Relaxed structures from a DFT study of these cases:
- an O vacancy near the interface of amorphous SiO2 on amorphous InGaZnO4
- an O vacancy with added F near the interface of amorphous SiO2 on amorphous InGaZnO4

They can include metastable forms and reference structures, such as a clean host or a free molecule. Learned potentials proposed many of the starting structures, and made any amorphous part.

A periodic cell (FGa20In20O150Si35Zn20, charge +1), relaxed in r2SCAN:
246
Lattice="11 0 0 0 11 0 0 0 26.3236" pbc="T T T"
O 6.931 4.544 0.087
Si 9.327 10.074 0.082
O 4.765 10.292 0.089
O 7.632 9.966 0.166
O 9.783 0.547 0.398
O 6.758 1.892 0.486
O 1.548 7.495 0.545
Zn 8.879 2.151 0.594
O 4.672 3.757 0.591
Zn 0.455 5.8 0.601
Ga 6.304 0.15 0.748
O 2.193 2.512 0.757
O 2.114 10.43 0.839
In 5.424 5.81 0.935
O 9.545 6.053 0.979
O 6.639 7.5 1.163
O 10.008 9.055 1.179
In 8.629 7.593 1.891
Ga 0.924 8.745 1.9
Zn 3.033 3.888 1.985
In 1.925 1.013 2.217
O 9.095 3.218 2.188
O 1.084 4.745 2.211
O 6.074 10.781 2.516
O 4.327 5.416 2.694
Zn 4.635 9.378 2.698
O 2.737 8.464 2.845
Ga 10.725 3.618 2.882
O 10.981 7.492 3.093
O 6.031 2.852 3.193
O 0.749 10.257 3.16
O 0.498 2.034 3.376
O 3.53 10.937 3.354
Zn 7.885 2.485 3.452
O 3.179 2.55 3.462
O 8.174 8.549 3.689
Ga 5.576 4.522 3.798
Zn 3.688 6.998 3.752
O 7.037 5.639 3.932
Zn 0.828 5.923 3.891
Zn 7.429 10.293 3.873
In 5.055 1.214 4.021
O 8.576 0.839 4.247
Ga 2.268 9.834 4.157
O 5.154 8.234 4.28
O 10.385 4.533 4.522
In 10.662 0.613 4.67
In 9.975 8.181 4.789
O 2.434 6.15 4.949
Zn 6.85 7.41 4.886
Ga 2.571 2.217 5.178
O 6.202 10.905 5.303
O 1.761 0.572 5.426
In 8.422 4.94 5.383
O 4.786 4.591 5.463
O 7.305 3.16 5.612
O 2.658 9.017 5.724
O 10.554 9.851 5.779
O 4.271 1.889 5.937
O 8.615 6.96 5.878
Zn 5.054 9.321 5.978
O 0.203 7.018 6.114
O 10.115 1.865 6.336
O 1.888 3.562 6.3
Zn 10.888 3.667 6.339
Ga 3.178 4.989 6.293
In 7.915 1.23 6.359
Ga 1.911 7.52 6.5
Ga 5.658 3.516 6.745
O 6.234 7.95 6.952
O 9.458 4.773 7.308
In 2.03 10.494 7.262
O 3.032 6.401 7.452
Ga 9.999 6.638 7.503
O 8.17 10.533 7.538
O 6.156 1.837 7.638
Zn 10.042 9.838 7.646
O 4.27 10.152 7.577
Ga 4.53 0.973 7.673
O 6.596 4.917 7.689
O 4.023 3.915 7.906
Ga 7.525 8.842 7.904
O 1.575 8.641 8.194
O 2.77 1.262 8.254
Zn 10.371 1.674 8.343
O 9.225 8.138 8.308
Ga 2.409 3.048 8.44
Zn 5.66 6.613 8.357
O 0.329 0.011 8.475
O 8.514 2.228 8.49
Ga 7.978 4.037 8.605
O 0.57 3.256 8.753
O 0.361 6.17 8.777
Ga 6.855 1.452 9.426
In 2.283 6.965 9.396
O 4.354 7.632 9.487
O 6.848 9.068 9.621
O 5.07 0.699 9.709
Ga 10.776 4.685 9.652
Zn 4.862 4.126 9.827
In 4.771 9.605 9.755
O 6.643 3.285 9.945
O 8.942 4.916 9.942
Zn 0.927 9.634 9.952
O 3.152 3.056 10.242
O 6.253 6.077 10.428
O 3.458 5.576 10.574
O 2.833 10.116 10.722
O 10.32 10.324 10.817
O 7.705 0.687 10.9
In 3.134 1.127 10.91
In 8.392 9.554 10.903
O 1.366 8.024 11.08
Ga 7.91 5.868 11.208
O 0.531 4.983 11.318
Ga 4.757 6.739 11.312
O 9.783 2.534 11.392
Zn 2.364 4.273 11.517
O 8.938 7.335 11.652
Ga 10.573 0.9 11.784
In 7.761 2.707 11.805
O 1.269 1.6 11.922
O 4.75 8.511 12.03
In 0.144 6.915 12.35
O 5.727 2.522 12.36
Zn 10.595 3.842 12.607
O 7.604 4.676 12.589
In 2.683 8.961 12.722
O 7.57 9.468 12.833
O 3.602 1.098 13.002
O 4.548 5.722 13.06
O 9.9 0.057 13.352
O 2.426 4.175 13.445
O 2.175 6.881 13.369
Si 5.093 1.52 13.505
Ga 5.734 9.189 13.527
O 5.926 0.129 13.633
Zn 7.9 0.227 13.623
O 10.22 5.507 13.619
Zn 8.503 7.892 13.574
O 10.395 8.407 13.678
O 1.341 10.2 13.74
In 1.886 2.007 13.945
In 5.941 4.25 13.875
Si 3.093 5.629 13.883
O 8.196 2.102 13.981
O 10.834 2.671 14.118
Si 10.807 9.908 14.131
O 6.617 7.73 14.365
O 4.062 9.218 14.498
O 5.069 2.546 14.735
Si 9.442 2.547 14.958
Si 9.74 5.457 15.166
O 8.632 6.657 15.373
O 9.061 4.032 15.494
O 6.348 5.29 15.533
O 3.409 5.66 15.463
Si 6.978 6.729 15.613
O 10.318 10.055 15.681
O 2.118 2.025 15.914
O 0.012 5.692 16.108
Si 4.037 9.7 16.072
O 9.681 1.557 16.203
O 5.364 10.607 16.244
O 2.711 10.52 16.464
O 7.871 10.758 16.525
Si 9.472 0.02 16.67
O 4.37 3.734 17.008
Si 3.575 5.119 16.993
O 6.63 7.424 17.019
Si 2.46 1.011 17.097
O 4.2 8.476 17.098
Si 6.469 0.195 17.255
O 6.295 1.8 17.38
O 2.068 4.959 17.589
Si 0.555 5.516 17.611
O 3.785 1.406 17.944
Si 4.939 2.542 17.925
O 4.448 6.111 17.93
Si 5.241 7.504 17.866
O 1.248 0.979 18.157
O 9.939 10.786 18.189
O 0.513 6.994 18.271
O 10.571 4.551 18.466
O 6.358 10.545 18.733
Si 10.937 0.749 19.041
O 10.084 2.1 19.29
O 5.717 8.063 19.316
O 5.275 3.138 19.384
O 2.525 8.004 19.643
Si 1.011 7.427 19.73
Si 10.363 3.604 19.76
Si 5.79 9.591 19.902
O 3.077 4.55 20.307
O 4.255 9.892 20.333
O 0.052 8.553 20.368
O 0.342 0.132 20.469
O 0.718 3.57 20.648
Si 4.426 3.588 20.693
O 9.158 4.128 20.733
O 0.996 6.155 20.731
F 3.405 2.3 20.829
O 5.108 5.228 20.897
Si 3.262 8.749 20.886
Si 1.685 4.756 21.118
O 6.653 9.781 21.249
Si 0.564 9.78 21.306
O 2.105 9.498 21.733
O 4.011 7.592 21.761
O 5.145 3.178 22.123
Si 4.968 6.328 22.085
Si 8.882 3.933 22.315
O 6.474 6.85 22.337
O 7.683 2.905 22.605
O 1.965 4.749 22.698
O 10.742 9.844 22.674
O 8.856 8.001 22.844
Si 6.68 10.347 22.783
O 6.031 0.83 22.904
O 10.255 3.454 23.022
Si 6.2 2.424 23.054
O 8.529 5.36 23.08
O 8.255 10.56 23.135
Si 7.812 6.834 23.211
O 4.394 5.582 23.428
Si 9.383 9.446 23.401
O 6.002 9.317 23.812
Si 2.935 5.064 23.939
O 5.881 2.877 24.582
Si 10.607 3.437 24.606
O 2.98 3.688 24.807
O 2.348 6.336 24.771
O 7.501 6.893 24.816
O 0.754 2.334 24.873
O 9.689 9.382 24.983
O 2.839 9.082 25.101
O 3.014 0.917 25.16
O 10.933 4.924 25.209
O 9.154 3.17 25.323
Si 2.269 2.362 25.459
In 8.712 5.27 25.615
In 6.161 8.454 25.634
Si 2.75 7.574 25.736
Si 3.164 10.469 25.92
Si 5.999 3.211 26.153
O 4.301 7.281 26.222

A periodic cell (FGa20In20O150Si35Zn20, charge +1), relaxed in r2SCAN:
246
Lattice="11 0 0 0 11 0 0 0 26.3236" pbc="T T T"
O 6.942 4.56 0.036
O 4.389 7.366 -0.002
Si 9.336 10.129 0.111
O 7.645 10.012 0.21
O 4.739 10.337 0.173
O 6.75 1.926 0.417
O 9.789 0.591 0.483
Zn 8.867 2.195 0.565
O 4.682 3.808 0.566
Zn 0.53 5.807 0.557
O 1.598 7.516 0.572
Ga 6.296 0.197 0.746
O 2.211 2.532 0.731
O 2.077 10.448 0.832
In 5.489 5.83 0.969
O 9.633 6.016 1.025
O 6.778 7.464 1.161
O 10.049 9.074 1.154
In 8.751 7.583 1.935
Ga 0.948 8.798 1.886
Zn 3.053 3.912 1.959
In 1.913 1.052 2.2
O 9.096 3.246 2.173
O 1.113 4.766 2.199
O 6.088 10.84 2.521
O 4.346 5.446 2.695
Zn 4.621 9.436 2.652
O 2.733 8.508 2.847
Ga 10.728 3.657 2.859
O 10.968 7.538 3.096
O 6.045 2.883 3.179
O 0.747 10.297 3.166
O 3.526 10.98 3.334
O 0.506 2.078 3.378
Zn 7.898 2.504 3.445
O 3.194 2.587 3.449
Zn 3.698 7.039 3.736
O 8.201 8.578 3.696
Ga 5.581 4.543 3.804
O 7.043 5.662 3.931
Zn 0.836 5.959 3.862
Zn 7.434 10.313 3.861
In 5.063 1.246 4.008
O 8.584 0.86 4.246
O 5.167 8.279 4.239
Ga 2.272 9.882 4.157
O 10.385 4.573 4.5
In 10.67 0.641 4.662
In 9.988 8.218 4.82
O 2.438 6.186 4.931
Zn 6.858 7.441 4.861
Ga 2.58 2.248 5.16
O 6.207 10.932 5.295
O 1.775 0.6 5.417
In 8.423 4.963 5.383
O 4.79 4.618 5.464
O 7.305 3.179 5.608
O 2.662 9.044 5.715
O 10.576 9.889 5.802
O 4.281 1.919 5.93
O 8.619 6.983 5.885
Zn 5.058 9.345 5.952
O 0.21 7.036 6.123
O 10.124 1.896 6.323
O 1.891 3.588 6.281
Zn 10.896 3.698 6.306
Ga 3.173 5.013 6.274
In 7.916 1.244 6.352
Ga 1.92 7.545 6.49
Ga 5.651 3.524 6.74
O 6.225 7.959 6.927
O 9.466 4.784 7.301
In 2.025 10.513 7.253
O 3.038 6.419 7.439
Ga 10.001 6.652 7.507
O 8.155 10.54 7.533
O 6.159 1.847 7.634
O 4.272 10.161 7.559
Ga 4.537 0.98 7.662
O 6.595 4.922 7.689
Zn 10.03 9.869 7.665
O 4.026 3.938 7.909
Ga 7.519 8.839 7.888
O 2.78 1.277 8.246
O 1.584 8.655 8.192
Zn 10.388 1.701 8.321
Zn 5.63 6.612 8.322
O 9.225 8.155 8.309
Ga 2.426 3.064 8.449
O 0.337 0.036 8.472
O 8.522 2.225 8.474
Ga 7.976 4.03 8.596
O 0.588 3.269 8.754
O 0.352 6.182 8.787
Ga 6.864 1.435 9.417
In 2.277 6.969 9.387
O 4.355 7.621 9.481
Ga 10.769 4.686 9.648
O 6.839 9.044 9.608
O 5.078 0.687 9.698
In 4.766 9.597 9.73
Zn 4.884 4.14 9.83
O 6.655 3.266 9.943
O 8.933 4.915 9.93
Zn 0.936 9.629 9.943
O 3.178 3.054 10.248
O 6.21 6.019 10.437
O 3.42 5.583 10.578
O 2.835 10.106 10.705
O 10.308 10.304 10.773
O 7.712 0.664 10.894
In 3.138 1.118 10.896
In 8.386 9.514 10.894
O 1.361 8.018 11.083
Ga 7.881 5.836 11.201
O 0.519 4.963 11.318
Ga 4.731 6.722 11.318
O 9.78 2.533 11.376
Zn 2.357 4.255 11.517
O 8.909 7.303 11.64
Ga 10.561 0.889 11.73
In 7.758 2.687 11.801
O 1.261 1.578 11.898
O 4.725 8.485 12.04
In 0.139 6.881 12.337
O 5.723 2.477 12.357
Zn 10.602 3.815 12.617
O 7.593 4.652 12.59
In 2.664 8.938 12.719
O 7.545 9.435 12.821
O 3.59 1.061 12.992
O 4.519 5.684 13.064
O 9.876 0.038 13.285
O 2.396 4.138 13.445
O 2.155 6.85 13.375
Si 5.077 1.485 13.505
Ga 5.705 9.159 13.539
O 5.906 0.091 13.649
Zn 7.879 0.203 13.582
O 10.236 5.481 13.636
Zn 8.48 7.857 13.562
O 10.376 8.387 13.618
O 1.318 10.194 13.722
In 1.867 1.948 13.938
In 5.919 4.213 13.86
Si 3.064 5.591 13.889
O 8.182 2.074 13.97
O 10.823 2.625 14.12
Si 10.775 9.89 14.068
O 6.587 7.697 14.359
O 4.02 9.179 14.512
O 5.045 2.515 14.73
Si 9.425 2.514 14.954
Si 9.732 5.437 15.175
O 8.607 6.628 15.349
O 9.062 4.003 15.489
O 6.333 5.243 15.519
O 3.373 5.611 15.474
Si 6.952 6.687 15.598
O 10.242 10.013 15.6
O 2.125 1.965 15.908
Si 3.986 9.644 16.093
O 9.638 1.509 16.193
O 10.973 5.71 16.155
O 5.3 10.564 16.259
O 2.669 10.464 16.514
O 7.806 10.72 16.48
Si 9.409 10.96 16.611
O 4.344 3.686 17.024
Si 3.527 5.059 17.001
O 6.593 7.366 17.008
Si 2.415 0.969 17.12
O 4.163 8.414 17.113
Si 6.423 0.141 17.25
O 6.237 1.742 17.385
O 2.023 4.862 17.589
Si 0.486 5.353 17.642
Si 4.899 2.497 17.945
O 4.404 6.05 17.944
Si 5.213 7.438 17.869
O 3.714 1.39 18.013
O 1.16 0.949 18.134
O 9.89 10.635 18.102
O 10.459 4.274 18.296
O 0.402 6.72 18.508
O 6.336 10.486 18.728
Si 10.869 0.567 19.001
O 9.95 1.865 19.343
O 5.723 7.995 19.309
O 5.315 3.091 19.394
Si 10.267 3.414 19.657
O 2.496 7.702 19.799
Si 5.738 9.531 19.884
Si 1.017 7.042 19.961
O 4.162 9.775 20.201
O 0.315 10.776 20.317
O 0.689 3.366 20.383
O 3.158 4.13 20.466
Si 4.719 3.864 20.672
O 9.136 4.033 20.656
O 0.098 8.155 20.7
O 1.058 5.645 20.777
O 5.368 5.342 20.899
Si 3.259 8.63 20.899
Si 1.788 4.125 21.34
Si 0.579 9.575 21.348
O 6.526 9.762 21.269
O 2.138 9.417 21.749
O 4.107 7.612 21.83
O 5.023 3.01 22.011
Si 5.093 6.368 22.115
F 1.999 2.719 22.186
Si 8.87 3.935 22.251
O 6.539 6.983 22.445
O 7.61 2.979 22.555
O 10.795 9.887 22.703
O 1.96 4.977 22.77
Si 6.677 10.349 22.789
O 6.048 0.832 22.929
O 8.958 8.027 22.866
Si 6.144 2.432 23.003
O 10.245 3.447 22.967
O 8.58 5.387 22.97
O 8.274 10.566 23.024
Si 7.921 6.857 23.217
O 4.492 5.542 23.409
Si 9.415 9.499 23.395
O 6.056 9.373 23.902
Si 3.021 5.092 23.963
O 5.826 2.93 24.522
Si 10.617 3.459 24.554
O 3.016 3.685 24.785
O 7.65 6.9 24.833
O 0.755 2.362 24.864
O 2.502 6.322 24.889
O 9.671 9.5 24.984
O 2.882 9.092 25.127
O 3.011 0.92 25.151
O 10.944 4.949 25.165
O 9.168 3.191 25.286
Si 2.277 2.373 25.427
In 8.764 5.278 25.663
In 6.287 8.445 25.667
Si 2.838 7.605 25.805
Si 3.165 10.49 25.938
Si 5.986 3.248 26.093

A periodic cell (FGa20In20O150Si35Zn20, charge +3), relaxed in r2SCAN:
246
Lattice="11 0 0 0 11 0 0 0 26.3236" pbc="T T T"
O 6.956 4.558 0.041
Si 9.334 10.137 0.102
O 7.646 10.017 0.195
O 4.72 10.325 0.235
O 6.756 1.928 0.417
O 9.778 0.598 0.512
Zn 0.538 5.811 0.549
Zn 8.864 2.207 0.577
O 4.687 3.816 0.559
O 1.605 7.511 0.572
Ga 6.3 0.199 0.743
O 2.216 2.536 0.736
O 2.049 10.439 0.834
In 5.504 5.835 0.966
O 9.638 6.005 1.023
O 10.052 9.082 1.141
O 6.787 7.472 1.162
In 8.759 7.585 1.927
Ga 0.957 8.817 1.865
Zn 3.061 3.919 1.959
In 1.909 1.057 2.198
O 9.095 3.246 2.19
O 1.118 4.771 2.196
O 6.101 10.858 2.525
Zn 4.616 9.458 2.595
O 4.352 5.456 2.691
O 2.749 8.519 2.839
Ga 10.736 3.668 2.864
O 10.973 7.551 3.083
O 6.051 2.901 3.18
O 0.751 10.3 3.175
O 3.53 10.992 3.322
O 0.5 2.082 3.374
Zn 7.898 2.516 3.473
O 3.196 2.597 3.453
Zn 3.711 7.05 3.72
O 8.211 8.594 3.691
Ga 5.587 4.561 3.802
Zn 0.848 5.974 3.84
O 7.049 5.684 3.937
Zn 7.434 10.322 3.86
In 5.063 1.259 3.994
Ga 2.285 9.887 4.149
O 5.185 8.294 4.226
O 8.583 0.867 4.267
O 10.393 4.586 4.503
In 10.682 0.648 4.666
In 10.003 8.239 4.807
O 2.441 6.21 4.925
Zn 6.871 7.463 4.857
Ga 2.595 2.262 5.167
O 6.203 10.933 5.291
O 1.787 0.614 5.423
In 8.433 4.981 5.383
O 4.798 4.635 5.462
O 7.321 3.191 5.602
O 2.695 9.058 5.711
O 10.595 9.9 5.808
O 4.299 1.933 5.932
O 8.614 7.011 5.873
Zn 5.039 9.354 5.938
O 0.207 7.056 6.123
O 10.136 1.909 6.333
O 1.904 3.602 6.29
Zn 10.909 3.719 6.305
Ga 3.182 5.031 6.268
In 7.926 1.262 6.365
Ga 1.929 7.555 6.466
Ga 5.657 3.536 6.735
O 6.235 7.973 6.905
In 2.045 10.529 7.25
O 9.473 4.808 7.298
O 3.045 6.44 7.429
Ga 10.018 6.67 7.522
O 8.166 10.557 7.538
O 6.178 1.864 7.64
O 4.298 10.173 7.556
Ga 4.558 0.994 7.661
O 6.604 4.934 7.687
Zn 10.041 9.88 7.662
O 4.04 3.957 7.907
Ga 7.525 8.857 7.882
O 1.586 8.678 8.185
O 2.8 1.288 8.258
Zn 10.403 1.72 8.321
Zn 5.627 6.618 8.305
O 9.229 8.171 8.31
Ga 2.44 3.084 8.44
O 0.347 0.053 8.479
O 8.541 2.243 8.485
Ga 7.987 4.049 8.595
O 0.6 3.282 8.757
O 0.362 6.194 8.794
Ga 6.879 1.444 9.428
In 2.283 6.99 9.374
O 4.367 7.631 9.465
O 6.851 9.055 9.604
O 5.1 0.692 9.704
Ga 10.775 4.697 9.65
In 4.78 9.604 9.745
Zn 4.901 4.164 9.821
O 8.938 4.934 9.931
Zn 0.942 9.642 9.93
O 6.671 3.272 9.951
O 3.197 3.078 10.243
O 6.199 6.013 10.436
O 3.408 5.612 10.572
O 2.837 10.119 10.692
O 10.318 10.32 10.756
O 7.737 0.682 10.917
In 3.14 1.133 10.865
In 8.406 9.494 10.888
O 1.356 8.044 11.073
Ga 7.878 5.858 11.194
O 0.519 4.978 11.322
Ga 4.728 6.734 11.318
O 9.798 2.561 11.378
Zn 2.362 4.272 11.504
O 8.9 7.329 11.638
Ga 10.568 0.907 11.713
In 7.776 2.727 11.802
O 1.267 1.595 11.876
O 4.728 8.504 12.027
In 0.147 6.899 12.338
O 5.738 2.505 12.373
Zn 10.627 3.834 12.631
O 7.597 4.682 12.593
In 2.663 8.964 12.713
O 7.548 9.448 12.82
O 3.597 1.063 12.966
O 4.51 5.7 13.056
O 9.865 0.048 13.256
O 2.382 4.154 13.431
O 2.151 6.872 13.365
Zn 7.881 0.226 13.537
Si 5.074 1.491 13.494
Ga 5.698 9.171 13.539
O 5.916 0.106 13.642
O 10.244 5.498 13.635
Zn 8.48 7.873 13.574
O 10.374 8.408 13.607
O 1.308 10.229 13.705
In 5.913 4.244 13.848
In 1.87 1.948 13.914
Si 3.053 5.605 13.882
O 8.182 2.083 13.962
O 10.823 2.627 14.118
Si 10.768 9.911 14.059
O 6.584 7.705 14.344
O 4.016 9.2 14.5
O 5.021 2.537 14.711
Si 9.422 2.525 14.955
Si 9.73 5.455 15.172
O 8.601 6.646 15.337
O 9.059 4.019 15.475
O 6.329 5.255 15.514
O 3.363 5.617 15.465
Si 6.946 6.702 15.595
O 10.232 10.04 15.585
O 2.164 1.987 15.883
Si 3.982 9.657 16.088
O 9.627 1.527 16.197
O 10.962 5.732 16.163
O 5.297 10.575 16.25
O 2.664 10.483 16.502
O 7.803 10.723 16.489
Si 9.401 10.974 16.61
O 4.362 3.703 17.013
Si 3.518 5.063 16.992
O 6.575 7.378 17
Si 2.425 0.988 17.108
O 4.149 8.424 17.103
Si 6.418 0.148 17.251
O 6.239 1.752 17.373
O 2.013 4.84 17.573
Si 0.478 5.333 17.637
Si 4.91 2.513 17.94
O 4.38 6.062 17.938
Si 5.196 7.448 17.865
O 3.716 1.412 18.002
O 1.153 0.999 18.098
O 9.901 10.651 18.096
O 10.427 4.255 18.263
O 0.397 6.668 18.554
O 6.316 10.5 18.729
Si 10.892 0.569 18.991
O 5.706 8.005 19.304
O 9.978 1.856 19.39
O 5.321 3.104 19.39
Si 10.241 3.423 19.642
O 2.499 7.686 19.824
Si 5.723 9.539 19.884
Si 1.017 7.045 19.986
O 4.146 9.778 20.205
O 0.696 3.451 20.319
O 0.386 10.762 20.276
O 3.167 4.143 20.474
Si 4.732 3.876 20.672
O 9.131 4.042 20.655
O 0.096 8.158 20.713
O 1.062 5.654 20.842
O 5.38 5.352 20.898
Si 3.263 8.629 20.919
Si 1.801 4.12 21.341
Si 0.589 9.584 21.347
O 6.508 9.764 21.272
O 4.119 7.614 21.843
O 2.136 9.399 21.778
O 5.022 3.021 22.012
F 1.935 2.688 22.133
Si 5.114 6.377 22.117
Si 8.868 3.936 22.253
O 6.56 6.994 22.443
O 7.609 2.982 22.555
O 10.774 9.939 22.67
O 1.979 4.933 22.791
Si 6.654 10.352 22.792
O 6.031 0.837 22.928
O 8.982 8.035 22.872
Si 6.143 2.434 23
O 10.247 3.441 22.962
O 8.593 5.388 22.983
O 8.248 10.564 23.036
Si 7.941 6.866 23.215
O 4.513 5.546 23.412
Si 9.414 9.52 23.385
O 6.023 9.384 23.909
Si 3.055 5.088 23.975
O 5.832 2.937 24.52
Si 10.633 3.453 24.544
O 3.043 3.675 24.788
O 7.666 6.91 24.832
O 0.779 2.365 24.851
O 2.511 6.311 24.891
O 9.694 9.539 24.972
O 2.889 9.088 25.134
O 3.025 0.912 25.171
O 10.95 4.949 25.152
O 9.194 3.186 25.301
Si 2.294 2.366 25.434
In 8.769 5.282 25.646
In 6.295 8.439 25.658
Si 2.847 7.599 25.805
Si 3.159 10.479 25.953
Si 5.995 3.25 26.088
O 4.398 7.361 26.32

A periodic cell (FGa20In20O150Si35Zn20, net moment 1 μB), relaxed in r2SCAN:
246
Lattice="11 0 0 0 11 0 0 0 26.3236" pbc="T T T"
O 6.896 4.548 0.047
Si 9.305 10.07 0.083
O 4.751 10.286 0.06
O 7.612 9.954 0.158
O 9.743 0.549 0.39
O 6.723 1.887 0.416
O 1.535 7.483 0.502
Zn 8.841 2.152 0.618
O 4.645 3.755 0.558
Zn 0.427 5.804 0.634
Ga 6.283 0.149 0.731
O 2.209 2.514 0.757
O 2.098 10.435 0.815
In 5.382 5.799 0.918
O 9.514 6.057 0.992
O 6.598 7.489 1.155
O 9.988 9.047 1.173
In 8.593 7.598 1.895
Ga 0.924 8.728 1.897
Zn 3 3.89 2.004
In 1.912 1.008 2.211
O 9.049 3.23 2.196
O 1.057 4.739 2.216
O 6.066 10.779 2.495
O 4.304 5.403 2.683
Zn 4.635 9.37 2.708
O 2.725 8.456 2.825
Ga 10.69 3.612 2.884
O 10.977 7.481 3.084
O 0.743 10.246 3.141
O 6.005 2.845 3.168
O 0.451 2.012 3.328
O 3.522 10.928 3.329
O 3.145 2.54 3.462
Zn 7.862 2.49 3.491
O 8.161 8.551 3.684
Ga 5.563 4.514 3.79
Zn 3.67 6.993 3.752
O 7.022 5.633 3.922
Zn 0.802 5.913 3.925
Zn 7.41 10.294 3.879
In 5.041 1.207 4.015
O 8.563 0.829 4.245
Ga 2.256 9.836 4.151
O 5.143 8.216 4.267
O 10.365 4.527 4.518
In 10.651 0.609 4.666
In 9.968 8.177 4.784
O 2.429 6.135 4.942
Zn 6.837 7.404 4.89
Ga 2.568 2.212 5.19
O 6.164 10.887 5.287
O 1.761 0.561 5.399
In 8.403 4.942 5.392
O 4.776 4.583 5.455
O 7.297 3.149 5.579
O 2.663 9.008 5.707
O 10.582 9.836 5.766
O 4.271 1.892 5.926
O 8.605 6.962 5.86
Zn 5.035 9.311 5.976
O 0.204 6.998 6.099
O 10.12 1.861 6.318
O 1.876 3.564 6.288
Zn 10.877 3.656 6.346
Ga 3.17 4.984 6.294
In 7.936 1.239 6.369
Ga 1.905 7.526 6.517
Ga 5.644 3.505 6.739
O 6.222 7.936 6.946
O 9.456 4.773 7.296
In 2.007 10.487 7.255
O 3.034 6.395 7.449
Ga 10.013 6.625 7.505
O 8.18 10.498 7.476
O 6.148 1.827 7.619
Zn 10.05 9.82 7.642
O 4.254 10.143 7.579
Ga 4.519 0.964 7.671
O 6.605 4.911 7.656
O 4.015 3.906 7.906
Ga 7.525 8.825 7.888
O 2.754 1.265 8.204
O 1.577 8.616 8.173
O 9.224 8.119 8.292
Zn 10.371 1.656 8.351
Ga 2.402 3.037 8.449
Zn 5.667 6.603 8.367
O 8.502 2.22 8.459
O 0.328 10.992 8.464
Ga 7.971 4.028 8.602
O 0.564 3.249 8.75
O 0.37 6.152 8.776
Ga 6.834 1.464 9.415
In 2.289 6.963 9.403
O 4.358 7.628 9.495
O 6.848 9.083 9.599
O 5.044 0.711 9.692
Ga 10.78 4.674 9.662
In 4.767 9.609 9.746
Zn 4.847 4.107 9.842
O 6.632 3.299 9.925
O 8.946 4.902 9.931
Zn 0.934 9.65 9.981
O 3.136 3.038 10.246
O 6.277 6.096 10.424
O 3.48 5.56 10.581
O 2.848 10.12 10.739
O 10.32 10.332 10.849
O 7.684 0.696 10.861
In 8.374 9.62 10.89
In 3.152 1.128 10.97
O 1.387 8.007 11.085
Ga 7.926 5.849 11.214
O 0.537 4.974 11.326
Ga 4.777 6.732 11.318
O 9.776 2.526 11.414
Zn 2.366 4.268 11.529
O 8.97 7.3 11.653
Ga 10.581 0.902 11.816
In 7.744 2.674 11.805
O 1.279 1.601 11.96
O 4.76 8.502 12.044
O 5.714 2.51 12.345
In 0.142 6.908 12.345
Zn 10.577 3.84 12.618
O 7.614 4.653 12.587
In 2.696 8.938 12.726
O 7.576 9.473 12.81
O 3.608 1.111 13.054
O 4.573 5.722 13.073
O 9.93 0.062 13.399
O 2.189 6.87 13.381
Si 5.114 1.538 13.531
O 2.455 4.172 13.458
Zn 8.515 7.898 13.541
Ga 5.757 9.199 13.527
O 5.934 0.132 13.647
Zn 7.913 0.216 13.657
O 10.243 5.502 13.651
O 10.407 8.396 13.684
O 1.371 10.167 13.762
In 5.963 4.225 13.897
Si 3.118 5.628 13.887
In 1.904 2.032 13.987
O 8.215 2.104 13.992
O 10.858 2.683 14.143
Si 10.833 9.891 14.138
O 6.654 7.751 14.383
O 4.077 9.213 14.519
O 5.106 2.534 14.777
Si 9.459 2.542 14.966
Si 9.761 5.448 15.194
O 8.661 6.648 15.42
O 9.083 4.021 15.53
O 6.359 5.307 15.539
O 3.418 5.662 15.476
Si 7.007 6.739 15.618
O 10.359 10.02 15.7
O 2.126 2.052 15.966
O 0.041 5.661 16.144
Si 4.051 9.706 16.083
O 9.704 1.534 16.2
O 5.39 10.593 16.262
O 2.75 10.553 16.51
O 7.904 10.729 16.531
Si 9.506 10.997 16.662
O 4.404 3.751 17.033
Si 3.605 5.131 16.999
O 6.646 7.442 17.026
Si 2.492 1.045 17.142
O 4.199 8.486 17.125
Si 6.505 0.182 17.25
O 6.338 1.789 17.361
O 2.115 4.981 17.64
Si 0.599 5.523 17.641
Si 5.002 2.553 17.907
O 4.477 6.118 17.943
Si 5.26 7.516 17.867
O 3.822 1.446 18.004
O 1.291 0.999 18.228
O 9.98 10.771 18.183
O 0.537 7.033 18.254
O 10.627 4.598 18.548
O 6.387 10.556 18.741
Si 10.918 0.793 19.027
O 10.014 2.131 19.175
O 5.728 8.07 19.325
O 5.449 3.16 19.355
Si 0.976 7.468 19.731
Si 10.35 3.588 19.773
O 2.525 7.931 19.77
Si 5.792 9.601 19.894
O 0.078 8.652 20.346
O 4.244 9.912 20.284
O 0.269 0.232 20.503
O 3.147 3.592 20.461
Si 4.732 3.81 20.632
O 0.748 6.074 20.585
O 0.638 3.346 20.683
O 9.153 4.117 20.749
O 4.997 5.402 20.809
Si 3.266 8.801 20.928
O 6.631 9.789 21.254
Si 0.56 9.873 21.307
Si 1.959 3.48 21.529
O 2.112 9.621 21.71
O 4.045 7.724 21.865
O 5.166 3.08 22
Si 4.954 6.4 22.078
Si 8.9 3.942 22.335
O 6.484 6.846 22.337
F 2.146 2.155 22.376
O 7.689 2.921 22.618
O 2.008 4.714 22.587
O 10.755 9.854 22.685
O 8.867 8.004 22.836
Si 6.686 10.343 22.789
O 6.044 0.825 22.925
Si 6.203 2.42 23.028
O 10.262 3.452 23.055
O 8.542 5.369 23.089
O 8.267 10.562 23.112
Si 7.817 6.843 23.212
O 4.391 5.569 23.379
Si 9.389 9.449 23.4
O 6.018 9.313 23.815
Si 2.914 5.072 23.879
O 5.824 2.917 24.526
Si 10.588 3.44 24.65
O 2.314 6.377 24.651
O 2.94 3.723 24.798
O 7.508 6.909 24.815
O 0.728 2.338 24.927
O 9.681 9.387 24.981
O 3.009 0.932 25.148
O 2.82 9.093 25.071
O 10.918 4.932 25.233
O 9.129 3.177 25.345
Si 2.264 2.376 25.459
In 8.692 5.279 25.627
In 6.136 8.448 25.635
Si 2.721 7.572 25.677
Si 3.149 10.475 25.901
Si 5.965 3.217 26.109
O 4.269 7.252 26.16
